Relaxed surfaces of BaVTaO6 (Pmc21)

Miller indices refer to the conventional cell with roughly a = 3.8 Å, b = 6.1 Å, c = 10.2 Å. A slab's termination, or an adsorbate's site, needn't be the most stable one. Unless it was free, the lattice is the bulk crystal's, which may come from another functional.

A (110) slab (8 Ba, 48 O, 8 Ta and 8 V atoms), relaxed in r2SCAN+rVV10 with the first 32 atoms held:
72
Lattice="7.1258 0 0 0 10.1931 0 0 0 29.7168" pbc="T T F"
O 4.045 8.779 12.223
Ta 0.666 6.692 12.337
Ba 4.388 5.049 12.437
V 1.06 3.597 12.583
O 4.991 1.739 12.813
O 1.565 8.251 12.898
O 1.899 5.569 13.106
O 2.392 0.472 13.413
O 2.726 3.154 13.621
O 6.426 6.835 13.706
V 3.231 8.694 13.936
Ba 7.029 10.145 14.082
Ta 3.626 1.595 14.181
O 0.247 3.683 14.296
O 3.92 7.21 14.365
O 4.392 9.839 14.659
O 5.033 4.743 15.058
O 5.505 2.114 15.352
O 2.053 8.779 15.421
Ta 5.799 6.692 15.535
Ba 2.396 5.049 15.635
V 6.194 3.597 15.781
O 2.999 1.739 16.011
O 6.699 8.251 16.096
O 7.033 5.569 16.304
O 0.4 0.472 16.611
O 0.734 3.154 16.819
O 4.434 6.835 16.904
V 1.239 8.694 17.134
Ba 5.037 10.145 17.28
Ta 1.634 1.595 17.379
O 5.38 3.683 17.494
O 2.077 6.571 7.718
O 5.336 3.696 7.843
O 2.779 2.921 8.498
V 4.17 3.676 8.979
Ba 0.52 4.299 9.021
Ta 2.888 6.872 9.251
O 4.071 8.313 9.471
O 3.959 5.372 9.59
O 0.063 1.865 9.703
O 4.724 0.334 10.153
O 4.818 3.02 10.476
O 1.525 6.728 10.516
Ba 2.281 0.926 10.663
V 5.15 8.794 10.931
Ta 5.962 1.494 11.015
O 6.043 7.341 11.083
O 2.097 3.609 11.228
O 6.58 9.808 11.469
O 7.003 4.763 11.825
O 0.39 2.014 12.31
O 1.909 7.11 17.406
O 2.422 9.859 17.892
O 2.845 4.712 18.248
O 0.202 8.705 18.489
O 3.382 2.245 18.634
Ta 3.464 6.59 18.702
V 4.275 3.697 18.786
Ba 0.018 6.023 19.054
O 0.774 1.631 19.201
O 4.607 8.116 19.241
O 4.701 5.431 19.564
O 2.237 6.962 20.014
O 5.466 0.275 20.127
O 5.354 3.217 20.246
Ta 6.537 1.775 20.466
V 5.255 8.773 20.738
Ba 1.779 9.395 20.696
O 6.646 8.017 21.219
O 4.089 8.793 21.874
O 0.222 1.475 21.999

A (001) slab (8 Ba, 48 O, 8 Ta and 8 V atoms), relaxed in r2SCAN+rVV10 with the first 42 atoms held:
72
Lattice="7.1258 0 0 3.1417 6.3958 0 0 0 36.1861" pbc="T T F"
O 8.376 2.998 12.691
O 6.384 6.196 12.691
Ba 3.887 2.421 12.997
Ba 9.021 5.619 12.997
O 6.377 1.753 13.517
O 4.385 4.951 13.517
Ta 7.61 2.521 14.64
Ta 5.618 5.719 14.64
O 1.85 1.152 14.783
O 6.983 4.35 14.783
O 4.355 0.494 15.158
O 2.363 3.692 15.158
O 6.71 1.961 16.198
O 4.718 5.159 16.198
V 5.044 0.923 16.642
V 3.052 4.121 16.642
O 4.231 2.635 16.727
O 9.364 5.833 16.727
O 3.884 0.2 17.787
O 1.892 3.398 17.787
Ba 1.247 0.776 18.093
Ba 6.38 3.974 18.093
O 5.883 1.445 18.613
O 3.891 4.643 18.613
Ta 4.65 0.677 19.736
Ta 2.658 3.875 19.736
O 3.284 2.046 19.88
O 8.418 5.244 19.88
O 7.904 2.704 20.255
O 5.912 5.902 20.255
O 5.549 1.237 21.295
O 3.557 4.435 21.295
V 7.216 2.275 21.738
V 5.224 5.473 21.738
O 0.903 0.563 21.824
O 6.037 3.76 21.824
O 8.376 2.998 22.884
O 6.384 6.196 22.884
Ba 3.887 2.421 23.19
Ba 9.021 5.619 23.19
O 6.377 1.753 23.71
O 4.385 4.951 23.71
O 5.171 0.661 8.263
O 2.873 4.35 8.263
Ba 0.642 0.4 8.713
Ta 4.381 0.478 9.84
O 3.027 1.885 9.827
Ta 2.36 3.722 9.84
O 7.686 2.718 9.996
O 5.829 5.7 9.996
O 8.384 5.223 10.41
O 5.497 1.366 11.078
O 3.65 4.332 11.078
O 0.868 0.541 11.529
V 7.129 2.292 11.602
V 5.2 5.388 11.602
O 6.075 3.785 11.776
O 1.842 1.148 24.741
Ta 7.664 2.522 24.816
Ta 5.643 5.767 24.816
O 6.963 4.337 24.907
O 4.221 0.415 25.369
O 2.233 3.606 25.369
O 4.533 2.824 26.259
O 9.562 5.957 26.282
V 5.325 1.145 26.537
O 6.978 2.112 26.55
V 3.375 4.275 26.537
O 4.972 5.333 26.55
Ba 7.336 4.57 27.648
O 4.788 0.768 28.019
O 2.801 3.959 28.019

A (012) slab (12 Ba, 72 O, 12 Ta and 12 V atoms), relaxed in r2SCAN+rVV10 with the first 42 atoms held:
108
Lattice="7.5352 0 0 0 15.8186 0 0 0 27.4921" pbc="T T F"
O 1.884 3.116 11.736
O 5.651 3.116 11.736
Ba 0 8.158 11.797
Ba 3.768 8.158 11.797
O 1.884 12.771 11.847
O 5.651 12.771 11.847
O 0 10.975 12.385
O 3.768 10.975 12.385
V 1.884 11.195 12.458
V 5.651 11.195 12.458
O 0 14.373 12.706
O 3.768 14.373 12.706
Ta 1.884 14.798 12.877
Ta 5.651 14.798 12.877
O 1.884 0.814 12.954
O 5.651 0.814 12.954
O 1.884 6.29 13.05
O 5.651 6.29 13.05
O 1.884 9.168 13.329
O 5.651 9.168 13.329
Ba 0 2.495 13.69
Ba 3.768 2.495 13.69
O 1.884 11.502 14.215
O 5.651 11.502 14.215
O 1.884 4.171 14.702
O 5.651 4.171 14.702
V 1.884 5.954 14.707
V 5.651 5.954 14.707
O 1.884 14.604 14.752
O 5.651 14.604 14.752
O 0 6.064 14.911
O 3.768 6.064 14.911
Ta 1.884 9.556 15.124
Ta 5.651 9.556 15.124
O 0 9.797 15.514
O 3.768 9.797 15.514
O 1.884 7.741 15.633
O 5.651 7.741 15.633
O 1.884 1.578 15.744
O 5.651 1.578 15.744
Ba 0 12.783 15.695
Ba 3.768 12.783 15.695
O 1.793 8.251 8.144
O 5.742 8.251 8.144
O 0 6.233 8.363
O 3.768 6.462 8.417
O 3.768 10.016 8.461
O 0 10.177 8.485
Ba 0 3.237 8.585
V 1.898 6.682 8.738
V 5.637 6.682 8.738
O 1.946 12.098 8.768
O 5.589 12.098 8.768
Ta 1.893 10.274 8.903
Ta 5.642 10.274 8.903
O 1.985 1.649 9.182
O 5.55 1.649 9.182
O 1.932 4.72 9.416
O 5.603 4.72 9.416
Ba 0 13.442 10.037
Ba 3.768 13.567 10.012
O 1.873 7.012 10.393
O 5.662 7.012 10.393
O 1.885 10.034 10.728
O 5.651 10.034 10.728
O 1.846 15.276 10.745
O 5.689 15.276 10.745
V 1.924 1.258 10.765
V 5.611 1.258 10.765
O 0 1.489 10.898
O 3.768 1.333 11.082
Ta 1.908 4.906 11.269
Ta 5.627 4.906 11.269
O 0 5.197 11.488
O 3.768 5.271 11.585
O 0 15.547 16.283
O 3.768 15.578 16.337
V 1.865 0.029 16.423
V 5.671 0.029 16.423
O 3.768 3.226 16.546
O 0 3.319 16.49
O 1.883 10.938 16.722
O 5.652 10.938 16.722
Ta 1.872 3.621 16.894
Ta 5.663 3.621 16.894
O 1.903 5.5 16.965
O 5.632 5.5 16.965
O 1.885 13.679 17.253
O 5.65 13.679 17.253
Ba 0 7.27 17.508
Ba 3.768 7.338 17.515
O 1.854 0.215 18.142
O 5.681 0.215 18.142
V 1.879 10.627 18.422
V 5.656 10.627 18.422
O 3.768 10.708 18.518
O 0 10.832 18.541
O 1.929 3.216 18.643
O 5.606 3.216 18.643
O 1.834 8.955 18.639
O 5.702 8.955 18.639
Ta 1.877 14.01 19.028
Ta 5.659 14.01 19.028
Ba 3.768 1.637 19.262
O 1.95 12.245 19.524
O 5.586 12.245 19.524
O 0 14.349 19.532
O 3.768 14.526 19.553

A (103) slab (10 Ba, 60 O, 10 Ta and 10 V atoms), relaxed in r2SCAN+rVV10 with the first 36 atoms held:
90
Lattice="6.0483 0 0 0 15.2202 0 0 0 29.4955" pbc="T T F"
O 2.646 2.392 12.472
O 0.684 7.54 12.554
Ba 1.469 10.207 12.699
Ta 4.305 12.707 12.658
O 2.179 5.193 12.764
O 1.064 0.284 12.946
V 4.769 7.836 12.883
O 2.091 13.054 13.043
O 0.291 2.946 13.085
O 3.402 8.604 13.733
O 5.364 13.751 13.815
Ta 1.744 3.698 13.919
Ba 4.58 1.198 13.961
O 3.869 11.404 14.026
V 1.279 14.048 14.144
O 4.984 6.495 14.208
O 3.958 4.045 14.305
O 5.758 9.157 14.347
O 2.646 14.815 14.995
O 0.684 4.742 15.077
Ba 1.469 7.41 15.222
Ta 4.305 9.909 15.181
O 2.179 2.395 15.287
V 4.769 5.039 15.406
O 1.064 12.706 15.47
O 0.291 0.148 15.609
O 2.091 10.256 15.566
O 3.402 5.806 16.257
O 5.364 10.953 16.339
Ta 1.744 0.9 16.443
O 3.869 8.606 16.549
Ba 4.58 13.621 16.484
O 4.984 3.697 16.731
V 1.279 11.25 16.668
O 3.958 1.247 16.828
O 5.758 6.359 16.87
O 1.552 8.689 7.438
O 1.639 3.905 7.836
Ba 0.718 6.294 8.053
Ta 2.131 9.353 9.01
O 4.857 15.018 8.968
O 3.972 9.773 9.102
O 5.124 12.042 9.31
V 2.245 3.574 9.351
O 3.606 2.456 9.505
O 2.77 5.117 9.944
O 0.923 10.45 9.886
O 2.042 7.796 9.98
Ba 1.229 13.292 10.194
Ta 4.08 0.635 10.293
V 4.829 10.815 10.344
O 1.023 3.031 10.396
O 2.008 0.593 10.514
O 0.303 5.821 10.47
O 3.394 11.477 11.174
O 5.433 1.383 11.342
Ta 1.727 6.478 11.425
O 3.937 14.281 11.508
Ba 4.695 4.273 11.597
O 5.045 9.266 11.689
V 1.246 1.543 11.775
O 3.831 6.911 11.795
O 5.778 11.943 11.805
O 0.74 2.014 17.514
O 2.652 11.95 17.467
Ta 4.246 7.038 17.746
O 2.076 14.772 17.798
V 4.754 2.323 17.895
Ba 1.45 4.548 17.884
O 1.063 9.86 17.914
O 2.126 7.315 18.032
O 0.288 12.436 18.15
O 3.395 2.892 18.707
V 1.092 8.432 18.871
O 5.13 0.725 18.96
O 3.882 5.671 19.019
O 5.337 8.089 18.97
Ta 1.755 13.158 19.095
Ba 4.391 10.768 19.255
O 3.906 13.509 19.288
O 5.815 3.25 19.491
O 2.193 11.762 20.143
V 4.933 14.687 20.055
O 1.782 8.817 20.253
O 0.623 14.185 20.334
Ta 4.537 4.389 20.378
Ba 1.801 1.688 20.559
O 4.136 0.088 21.327
O 3.254 3.511 21.351
O 5.588 5.34 21.405
